Relaxed surfaces of In3Mo15S19 (P21/m)

Miller indices refer to the conventional cell with roughly a = 9.6 Å, b = 18.7 Å, c = 9.5 Å, beta = 119.5°. A slab's termination, or an adsorbate's site, needn't be the most stable one. Unless it was free, the lattice is the bulk crystal's, which may come from another functional.

A (010) slab (6 In, 30 Mo and 38 S atoms), relaxed in r2SCAN with the first 45 atoms held:
74
Lattice="9.4998 0 0 4.8231 8.2609 0 0 0 35.8686" pbc="T T F"
S 9.448 0.038 13.154
S 5.954 0.196 13.442
S 6.431 5.139 13.469
Mo 3.923 1.543 13.625
Mo 6.284 2.69 13.641
S 1.948 3.079 13.562
Mo 4.13 4.173 13.6
In 9.473 5.76 13.946
Mo 7.926 0.139 15.013
Mo 5.505 6.935 15.035
Mo 0.877 1.298 15.051
S 8.319 2.575 15.146
S 12.671 5.967 15.126
S 7.697 8.067 15.168
S 4.771 2.811 15.488
S 9.552 5.45 16.767
S 6.626 0.194 17.087
S 1.652 2.294 17.129
S 6.004 5.686 17.109
Mo 8.818 1.326 17.22
Mo 13.446 6.963 17.204
Mo 6.397 8.122 17.242
In 4.85 2.501 18.309
Mo 8.039 5.571 18.614
Mo 10.4 6.718 18.63
Mo 10.193 4.088 18.655
S 12.375 5.182 18.693
S 7.892 3.122 18.786
S 8.369 8.065 18.813
S 4.875 8.223 19.102
S 10.833 2.926 20.866
Mo 8.701 4.134 20.866
Mo 11.16 5.372 20.866
S 6.728 5.629 20.866
In 4.28 6.47 20.866
Mo 8.868 6.854 20.866
S 11.119 7.852 20.866
S 4.875 8.223 22.631
S 7.892 3.122 22.946
S 8.369 8.065 22.919
S 12.375 5.182 23.039
Mo 10.193 4.088 23.077
Mo 8.039 5.571 23.118
Mo 10.4 6.718 23.102
In 4.85 2.501 23.423
S 4.699 2.85 7.291
S 6.1 0.36 9.245
Mo 3.958 1.575 9.215
Mo 6.186 2.784 9.172
Mo 4.021 4.099 9.234
S 1.881 2.886 9.349
S 6.179 5.22 9.27
In 9.632 0.555 10.31
S 3.215 0.395 11.402
Mo 5.496 1.372 11.365
S 7.606 2.621 11.371
Mo 3.198 2.853 11.429
Mo 5.617 4.104 11.387
S 3.469 5.319 11.424
Mo 8.85 1.363 24.531
Mo 13.472 6.933 24.517
Mo 6.361 8.088 24.533
S 6.702 0.218 24.57
S 1.666 2.303 24.66
S 6.044 5.604 24.683
S 9.533 5.443 24.997
S 8.289 2.5 26.598
S 3.403 5.777 26.554
Mo 8.062 0.05 26.668
Mo 0.816 1.237 26.685
Mo 5.506 6.874 26.723
S 7.656 8.059 26.65
In 10.158 7.29 26.868
S 4.895 8.24 28.6

A (100) slab with C added as an adsorbate (1 C, 6 In, 30 Mo and 38 S atoms), relaxed in r2SCAN with the first 54 atoms held:
75
Lattice="9.4998 0 0 0 18.954 0 0 0 25.2503" pbc="T T F"
S 1.333 4.738 6.114
S 8.002 2.648 6.251
S 8.002 6.829 6.251
Mo 0.673 2.589 7.278
Mo 8.679 4.738 7.302
Mo 0.673 6.888 7.278
S 2.869 2.559 8.346
S 2.869 6.918 8.346
S 0.064 0.644 8.572
Mo 1.652 4.738 8.567
S 0.064 8.833 8.572
Mo 8.035 2.511 8.684
Mo 8.035 6.966 8.684
S 6.022 0.974 8.801
S 6.725 4.738 8.825
S 6.022 8.503 8.801
In 0.732 11.584 8.796
In 0.732 16.847 8.796
S 3.338 10.427 8.942
S 3.338 18.004 8.942
In 4.277 4.738 9.646
Mo 0.892 2.507 9.879
Mo 0.892 6.97 9.879
Mo 8.86 4.738 10.046
Mo 5.512 10.534 9.986
Mo 5.512 17.897 9.986
Mo 3.962 1.1 10.122
Mo 3.962 8.377 10.122
S 1.608 4.738 11.039
S 7.656 10.493 11.113
S 7.656 17.938 11.113
S 8.344 2.639 11.216
S 8.344 6.838 11.216
Mo 6.325 1.071 11.299
Mo 6.325 8.406 11.299
S 4.829 12.463 11.262
S 4.829 15.968 11.262
S 4.817 2.986 11.488
S 4.817 6.491 11.488
Mo 3.321 10.548 11.452
S 1.302 12.116 11.534
S 1.302 16.315 11.534
Mo 3.321 17.883 11.452
S 1.99 1.016 11.637
S 1.99 8.461 11.637
S 8.038 14.215 11.712
Mo 5.684 10.577 12.629
Mo 5.684 17.854 12.629
Mo 0.786 14.215 12.704
Mo 4.134 1.057 12.764
Mo 4.134 8.42 12.764
Mo 8.755 11.984 12.871
Mo 8.755 16.447 12.871
In 5.37 14.215 13.104
C 3.579 10.488 13.446
S 6.305 0.945 13.814
S 6.321 8.527 13.787
In 8.901 2.116 13.938
In 8.93 7.304 13.923
S 2.927 14.17 13.929
Mo 1.649 11.91 14.046
S 3.626 17.972 13.955
Mo 1.603 16.433 14.056
S 0.056 10.1 14.173
Mo 7.977 14.205 14.176
S 0.093 18.303 14.178
S 6.739 12.037 14.392
S 6.774 16.393 14.406
S 3.437 10.503 15.073
Mo 8.922 12.052 15.45
Mo 0.949 14.192 15.425
Mo 8.976 16.359 15.458
S 1.634 16.26 16.507
S 1.517 12.142 16.558
S 8.294 14.205 16.623

A (100) slab with O added as an adsorbate (6 In, 30 Mo, 1 O and 38 S atoms), relaxed in r2SCAN with the first 54 atoms held:
75
Lattice="9.4998 0 0 0 18.954 0 0 0 25.2503" pbc="T T F"
S 1.333 4.738 6.114
S 8.002 2.648 6.251
S 8.002 6.829 6.251
Mo 0.673 2.589 7.278
Mo 8.679 4.738 7.302
Mo 0.673 6.888 7.278
S 2.869 2.559 8.346
S 2.869 6.918 8.346
S 0.064 0.644 8.572
Mo 1.652 4.738 8.567
S 0.064 8.833 8.572
Mo 8.035 2.511 8.684
Mo 8.035 6.966 8.684
S 6.022 0.974 8.801
S 6.725 4.738 8.825
S 6.022 8.503 8.801
In 0.732 11.584 8.796
In 0.732 16.847 8.796
S 3.338 10.427 8.942
S 3.338 18.004 8.942
In 4.277 4.738 9.646
Mo 0.892 2.507 9.879
Mo 0.892 6.97 9.879
Mo 8.86 4.738 10.046
Mo 5.512 10.534 9.986
Mo 5.512 17.897 9.986
Mo 3.962 1.1 10.122
Mo 3.962 8.377 10.122
S 1.608 4.738 11.039
S 7.656 10.493 11.113
S 7.656 17.938 11.113
S 8.344 2.639 11.216
S 8.344 6.838 11.216
Mo 6.325 1.071 11.299
Mo 6.325 8.406 11.299
S 4.829 12.463 11.262
S 4.829 15.968 11.262
S 4.817 2.986 11.488
S 4.817 6.491 11.488
Mo 3.321 10.548 11.452
S 1.302 12.116 11.534
S 1.302 16.315 11.534
Mo 3.321 17.883 11.452
S 1.99 1.016 11.637
S 1.99 8.461 11.637
S 8.038 14.215 11.712
Mo 5.684 10.577 12.629
Mo 5.684 17.854 12.629
Mo 0.786 14.215 12.704
Mo 4.134 1.057 12.764
Mo 4.134 8.42 12.764
Mo 8.755 11.984 12.871
Mo 8.755 16.447 12.871
In 5.37 14.215 13.104
S 6.308 0.947 13.816
S 6.302 8.535 13.819
In 8.872 7.32 13.929
S 2.925 14.246 13.94
In 8.806 2.217 13.953
S 3.625 10.466 13.955
Mo 1.593 11.987 14.02
Mo 1.598 16.463 14.038
S 3.62 17.954 13.951
S 0.103 18.301 14.059
S 0.071 10.13 14.188
Mo 8.018 14.24 14.184
S 6.789 12.078 14.396
S 6.79 16.374 14.405
Mo 8.965 12.069 15.471
Mo 0.972 14.165 15.484
Mo 8.763 16.793 15.809
S 1.684 12.12 16.438
S 1.552 16.279 16.438
S 8.332 14.417 16.591
O 8.26 18.058 16.806

A (100) slab (6 In, 30 Mo and 38 S atoms), relaxed in r2SCAN with the first 54 atoms held:
74
Lattice="9.4998 0 0 0 18.954 0 0 0 25.2503" pbc="T T F"
S 1.333 4.738 6.114
S 8.002 2.648 6.251
S 8.002 6.829 6.251
Mo 0.673 2.589 7.278
Mo 8.679 4.738 7.302
Mo 0.673 6.888 7.278
S 2.869 2.559 8.346
S 2.869 6.918 8.346
S 0.064 0.644 8.572
Mo 1.652 4.738 8.567
S 0.064 8.833 8.572
Mo 8.035 2.511 8.684
Mo 8.035 6.966 8.684
S 6.022 0.974 8.801
S 6.725 4.738 8.825
S 6.022 8.503 8.801
In 0.732 11.584 8.796
In 0.732 16.847 8.796
S 3.338 10.427 8.942
S 3.338 18.004 8.942
In 4.277 4.738 9.646
Mo 0.892 2.507 9.879
Mo 0.892 6.97 9.879
Mo 8.86 4.738 10.046
Mo 5.512 10.534 9.986
Mo 5.512 17.897 9.986
Mo 3.962 1.1 10.122
Mo 3.962 8.377 10.122
S 1.608 4.738 11.039
S 7.656 10.493 11.113
S 7.656 17.938 11.113
S 8.344 2.639 11.216
S 8.344 6.838 11.216
Mo 6.325 1.071 11.299
Mo 6.325 8.406 11.299
S 4.829 12.463 11.262
S 4.829 15.968 11.262
S 4.817 2.986 11.488
S 4.817 6.491 11.488
Mo 3.321 10.548 11.452
S 1.302 12.116 11.534
S 1.302 16.315 11.534
Mo 3.321 17.883 11.452
S 1.99 1.016 11.637
S 1.99 8.461 11.637
S 8.038 14.215 11.712
Mo 5.684 10.577 12.629
Mo 5.684 17.854 12.629
Mo 0.786 14.215 12.704
Mo 4.134 1.057 12.764
Mo 4.134 8.42 12.764
Mo 8.755 11.984 12.871
Mo 8.755 16.447 12.871
In 5.37 14.215 13.104
S 6.308 0.95 13.807
S 6.307 8.527 13.808
S 2.92 14.214 13.925
In 8.918 2.106 13.951
In 8.916 7.371 13.953
S 3.624 10.45 13.95
S 3.624 17.98 13.95
Mo 1.61 11.988 14.066
Mo 1.611 16.442 14.067
S 0.082 10.12 14.178
Mo 7.993 14.215 14.184
S 0.083 18.31 14.177
S 6.778 12.036 14.404
S 6.778 16.395 14.404
Mo 0.967 14.215 15.448
Mo 8.975 12.065 15.473
Mo 8.975 16.365 15.473
S 1.645 12.124 16.5
S 1.645 16.306 16.5
S 8.313 14.215 16.636
